Relaxed structures: Fm-3m KF(100) on Fd-3m C(100)

4 cells of KF(100) on 9 of C(100), with [01-1] along [011]; the film is strained by +1.2% and +1.2% in the plane and −0.2% along its normal. The learned potential PET-MAD placed the film on the substrate, for up to three pairs of terminations. DFT then relaxed up to 6 Å on each side of the interface, with the rest of the substrate held and the rest of the film rigid, and the same atoms of each slab alone.

The strained slab of Fm-3m KF(100) alone (28 F and 28 K atoms), relaxed in r2SCAN+rVV10:
56
Lattice="7.5494 0 0 0 7.5494 0 0 0 30.24" pbc="T T F"
F 1.267 0.723 7.232
F 5.041 0.723 7.232
K 3.154 2.611 7.214
K 6.929 2.611 7.214
F 1.267 4.498 7.232
F 5.041 4.498 7.232
K 3.154 6.385 7.214
K 6.929 6.385 7.214
F 3.154 2.611 9.845
F 6.928 2.611 9.845
F 3.154 6.386 9.845
F 6.928 6.386 9.845
K 1.267 0.723 9.854
K 5.041 0.723 9.854
K 1.267 4.498 9.854
K 5.041 4.498 9.854
F 1.267 0.723 12.486
F 5.042 0.723 12.486
K 3.154 2.61 12.486
K 6.929 2.61 12.486
F 1.267 4.498 12.486
F 5.042 4.498 12.486
K 3.154 6.385 12.486
K 6.929 6.385 12.486
K 1.267 0.723 15.12
K 5.042 0.723 15.12
F 3.154 2.61 15.12
F 6.929 2.61 15.12
K 1.267 4.498 15.12
K 5.042 4.498 15.12
F 3.154 6.385 15.12
F 6.929 6.385 15.12
F 1.267 0.723 17.754
F 5.042 0.723 17.754
K 3.154 2.61 17.754
K 6.929 2.61 17.754
F 1.267 4.498 17.754
F 5.042 4.498 17.754
K 3.154 6.385 17.754
K 6.929 6.385 17.754
K 1.276 0.731 20.39
K 5.051 0.731 20.39
F 3.155 2.614 20.402
F 6.93 2.614 20.402
K 1.276 4.505 20.39
K 5.051 4.505 20.39
F 3.155 6.389 20.402
F 6.93 6.389 20.402
F 1.267 0.721 23.004
F 5.041 0.721 23.004
K 3.155 2.61 23.026
K 6.929 2.61 23.026
F 1.267 4.496 23.004
F 5.041 4.496 23.004
K 3.155 6.385 23.026
K 6.929 6.385 23.026
